Relaxed surfaces of Sc3AlN2 (P63/mmc)

Miller indices refer to the conventional cell with roughly a = 3.2 Å, c = 19.7 Å. A slab's termination, or an adsorbate's site, needn't be the most stable one. Unless it was free, the lattice is the bulk crystal's, which may come from another functional.

A (10-10) slab with O added as an adsorbate (12 Al, 24 N, 1 O and 36 Sc atoms), relaxed in r2SCAN with the first 56 atoms held:
73
Lattice="6.3919 0 0 0 19.7118 0 0 0 25.9711" pbc="T T F"
Al 0 4.928 6.756
Al 3.196 4.928 6.756
Sc 1.598 2.496 7.261
Sc 4.794 2.496 7.261
Sc 1.598 7.36 7.261
Sc 4.794 7.36 7.261
N 0 1.357 8.113
N 3.196 1.357 8.113
N 0 8.499 8.113
N 3.196 8.499 8.113
Sc 1.598 0.078 9.075
Sc 4.794 0.078 9.075
Sc 1.598 9.778 9.075
Sc 4.794 9.778 9.075
Al 1.598 4.928 9.154
Al 4.794 4.928 9.154
N 0 11.128 9.894
N 3.196 11.128 9.894
N 0 18.44 9.894
N 3.196 18.44 9.894
Sc 0 2.559 9.961
Sc 3.196 2.559 9.961
Sc 0 7.297 9.961
Sc 3.196 7.297 9.961
Sc 1.598 12.307 10.706
Sc 4.794 12.307 10.706
Sc 1.598 17.261 10.706
Sc 4.794 17.261 10.706
N 1.598 1.345 10.858
N 4.794 1.345 10.858
N 1.598 8.511 10.858
N 4.794 8.511 10.858
Sc 0 0 11.736
Sc 3.196 0 11.736
Al 0 4.928 11.704
Al 3.196 4.928 11.704
Sc 0 9.856 11.736
Sc 3.196 9.856 11.736
Al 0 14.784 11.767
Al 3.196 14.784 11.767
N 1.598 11.201 12.613
N 4.794 11.201 12.613
N 1.598 18.367 12.613
N 4.794 18.367 12.613
Sc 1.598 2.451 12.765
Sc 4.794 2.451 12.765
Sc 1.598 7.405 12.765
Sc 4.794 7.405 12.765
Sc 0 12.415 13.51
Sc 3.196 12.415 13.51
Sc 0 17.153 13.51
Sc 3.196 17.153 13.51
N 0 1.272 13.577
N 3.196 1.272 13.577
N 0 8.584 13.577
N 3.196 8.584 13.577
Al 1.664 14.791 14.314
Al 4.728 14.791 14.314
Sc 1.591 9.946 14.412
Sc 4.801 9.946 14.412
Sc 1.597 19.635 14.396
Sc 4.795 19.635 14.396
N 3.196 11.212 15.298
N 0 11.196 15.369
N 3.196 18.348 15.354
N 0 18.373 15.376
Sc 1.598 17.223 16.204
Sc 4.794 17.223 16.204
Sc 1.657 12.378 16.256
Sc 4.735 12.379 16.256
Al 0 14.823 16.553
Al 3.196 14.891 16.899
O 3.196 13.171 17.376

A (10-10) slab (8 Al, 16 N and 24 Sc atoms), relaxed in RPBE:
48
Lattice="3.2324 0 0 0 19.8863 0 0 0 28.8968" pbc="T T F"
Al 0 4.972 7.889
Sc 1.616 2.522 8.491
Sc 1.616 7.421 8.491
N 0 1.406 9.372
N 0 8.537 9.372
Al 1.616 4.972 10.274
Sc 1.616 0.103 10.374
Sc 1.616 9.841 10.374
Sc 0 2.617 11.24
Sc 0 7.326 11.24
N 0 11.201 11.186
N 0 18.629 11.186
Sc 1.616 12.386 12.016
Sc 1.616 17.444 12.016
N 1.616 1.381 12.145
N 1.616 8.563 12.145
Sc 0 0.038 13.071
Sc 0 9.905 13.071
Al 0 14.915 13.086
Al 0 4.972 13.232
N 1.616 11.297 13.934
N 1.616 18.532 13.934
Sc 1.616 2.537 14.063
Sc 1.616 7.407 14.063
Sc 0 12.48 14.834
Sc 0 17.35 14.834
N 0 1.354 14.962
N 0 8.589 14.962
Al 1.616 14.915 15.665
Al 1.616 4.972 15.811
Sc 1.616 9.981 15.826
Sc 1.616 19.849 15.826
N 0 11.324 16.752
N 0 18.506 16.752
Sc 0 2.443 16.881
Sc 0 7.501 16.881
N 1.616 1.258 17.711
N 1.616 8.686 17.711
Sc 1.616 12.56 17.657
Sc 1.616 17.269 17.657
Sc 0 10.046 18.523
Sc 0 19.784 18.523
Al 0 14.915 18.623
N 1.616 11.349 19.525
N 1.616 18.48 19.525
Sc 0 12.465 20.406
Sc 0 17.364 20.406
Al 1.616 14.915 21.008

A (10-10) slab with O added as an adsorbate (16 Al, 32 N, 1 O and 48 Sc atoms), relaxed in RPBE with the first 48 atoms held:
97
Lattice="6.4648 0 0 0 19.8863 0 0 0 28.8968" pbc="T T F"
Al 0 4.972 6.639
Al 3.232 4.972 6.639
Sc 1.616 2.522 7.241
Sc 4.849 2.522 7.241
Sc 1.616 7.421 7.241
Sc 4.849 7.421 7.241
N 0 1.406 8.122
N 3.232 1.406 8.122
N 0 8.537 8.122
N 3.232 8.537 8.122
Al 1.616 4.972 9.024
Al 4.849 4.972 9.024
Sc 1.616 0.103 9.124
Sc 4.849 0.103 9.124
Sc 1.616 9.841 9.124
Sc 4.849 9.841 9.124
N 0 11.201 9.936
N 3.232 11.201 9.936
N 0 18.629 9.936
N 3.232 18.629 9.936
Sc 0 2.617 9.99
Sc 3.232 2.617 9.99
Sc 0 7.326 9.99
Sc 3.232 7.326 9.99
Sc 1.616 12.386 10.766
Sc 4.849 12.386 10.766
Sc 1.616 17.444 10.766
Sc 4.849 17.444 10.766
N 1.616 1.381 10.895
N 4.849 1.381 10.895
N 1.616 8.563 10.895
N 4.849 8.563 10.895
Sc 0 0.038 11.821
Sc 3.232 0.038 11.821
Sc 0 9.905 11.821
Sc 3.232 9.905 11.821
Al 0 14.915 11.836
Al 3.232 14.915 11.836
Al 0 4.972 11.982
Al 3.232 4.972 11.982
N 1.616 11.297 12.684
N 4.849 11.297 12.684
N 1.616 18.532 12.684
N 4.849 18.532 12.684
Sc 1.616 2.537 12.813
Sc 4.849 2.537 12.813
Sc 1.616 7.407 12.813
Sc 4.849 7.407 12.813
Sc 0.003 12.481 13.586
Sc 3.23 12.481 13.586
Sc 0.001 17.35 13.588
Sc 3.231 17.35 13.588
N 3.234 1.357 13.711
N 6.464 1.357 13.711
N 3.234 8.591 13.715
N 6.463 8.591 13.715
Al 1.616 14.911 14.415
Al 4.849 14.917 14.455
Al 1.616 4.973 14.561
Al 4.849 4.973 14.56
Sc 1.616 9.986 14.579
Sc 4.849 9.968 14.568
Sc 1.616 19.844 14.581
Sc 4.849 19.859 14.573
N 0.012 11.322 15.503
N 3.22 11.322 15.503
N 0.008 18.514 15.503
N 3.225 18.514 15.503
Sc 0 2.448 15.629
Sc 3.232 2.448 15.629
Sc 0 7.499 15.636
Sc 3.233 7.499 15.636
Sc 4.849 12.521 16.348
Sc 1.616 17.244 16.427
Sc 4.849 17.313 16.378
N 1.616 1.265 16.462
N 4.849 1.265 16.461
N 1.616 8.677 16.458
N 4.849 8.676 16.46
Sc 1.616 12.579 16.451
Sc 0.01 10.052 17.286
Sc 3.223 10.052 17.286
Al 3.386 14.921 17.299
Al 6.312 14.921 17.298
Sc 0.005 19.794 17.271
Sc 3.227 19.794 17.271
N 4.849 11.342 18.203
N 1.616 11.329 18.287
N 1.616 18.499 18.29
N 4.849 18.484 18.275
Sc 3.238 17.377 19.14
Sc 6.459 17.376 19.14
Sc 3.311 12.483 19.191
Sc 6.387 12.483 19.19
Al 1.616 14.955 19.429
Al 4.849 15.035 19.919
O 4.849 13.265 20.368

A (10-10) slab with O added as an adsorbate (16 Al, 32 N, 1 O and 48 Sc atoms), relaxed in RPBE with the first 48 atoms held:
97
Lattice="6.4648 0 0 0 19.8863 0 0 0 28.8968" pbc="T T F"
Al 0 4.972 6.639
Al 3.232 4.972 6.639
Sc 1.616 2.522 7.241
Sc 4.849 2.522 7.241
Sc 1.616 7.421 7.241
Sc 4.849 7.421 7.241
N 0 1.406 8.122
N 3.232 1.406 8.122
N 0 8.537 8.122
N 3.232 8.537 8.122
Al 1.616 4.972 9.024
Al 4.849 4.972 9.024
Sc 1.616 0.103 9.124
Sc 4.849 0.103 9.124
Sc 1.616 9.841 9.124
Sc 4.849 9.841 9.124
N 0 11.201 9.936
N 3.232 11.201 9.936
N 0 18.629 9.936
N 3.232 18.629 9.936
Sc 0 2.617 9.99
Sc 3.232 2.617 9.99
Sc 0 7.326 9.99
Sc 3.232 7.326 9.99
Sc 1.616 12.386 10.766
Sc 4.849 12.386 10.766
Sc 1.616 17.444 10.766
Sc 4.849 17.444 10.766
N 1.616 1.381 10.895
N 4.849 1.381 10.895
N 1.616 8.563 10.895
N 4.849 8.563 10.895
Sc 0 0.038 11.821
Sc 3.232 0.038 11.821
Sc 0 9.905 11.821
Sc 3.232 9.905 11.821
Al 0 14.915 11.836
Al 3.232 14.915 11.836
Al 0 4.972 11.982
Al 3.232 4.972 11.982
N 1.616 11.297 12.684
N 4.849 11.297 12.684
N 1.616 18.532 12.684
N 4.849 18.532 12.684
Sc 1.616 2.537 12.813
Sc 4.849 2.537 12.813
Sc 1.616 7.407 12.813
Sc 4.849 7.407 12.813
Sc 0.002 12.48 13.586
Sc 3.235 12.48 13.586
Sc 3.233 17.329 13.577
Sc 6.462 17.329 13.576
N 3.232 1.319 13.711
N 6.456 1.313 13.71
N 0.003 8.594 13.712
N 3.24 8.595 13.711
Al 1.877 5.187 14.438
Al 1.617 14.899 14.416
Al 4.849 14.899 14.429
Al 4.818 5 14.533
Sc 1.623 9.988 14.574
Sc 4.856 9.991 14.572
Sc 1.613 19.782 14.571
Sc 4.845 19.81 14.574
O 1.58 3.534 14.994
N 0.007 11.324 15.503
N 3.237 11.324 15.504
N 3.231 18.452 15.501
N 6.46 18.452 15.501
Sc 0.02 2.355 15.622
Sc 3.195 2.364 15.621
Sc 0.009 7.524 15.619
Sc 3.263 7.539 15.635
Sc 1.621 12.559 16.411
Sc 4.854 12.555 16.41
Sc 1.615 17.211 16.407
Sc 4.847 17.218 16.403
N 1.608 1.12 16.478
N 4.837 1.171 16.494
N 1.626 8.689 16.469
N 4.871 8.696 16.465
Sc 0.012 10.045 17.276
Sc 3.239 10.051 17.278
Sc 3.231 19.725 17.279
Sc 6.457 19.722 17.28
Al 3.246 14.884 17.368
Al 6.455 14.884 17.367
N 1.624 11.335 18.282
N 4.855 11.334 18.281
N 1.613 18.408 18.289
N 4.846 18.409 18.282
Sc 0.005 12.442 19.168
Sc 3.239 12.444 19.169
Sc 3.231 17.307 19.168
Sc 6.463 17.307 19.169
Al 1.618 14.872 19.73
Al 4.852 14.872 19.756
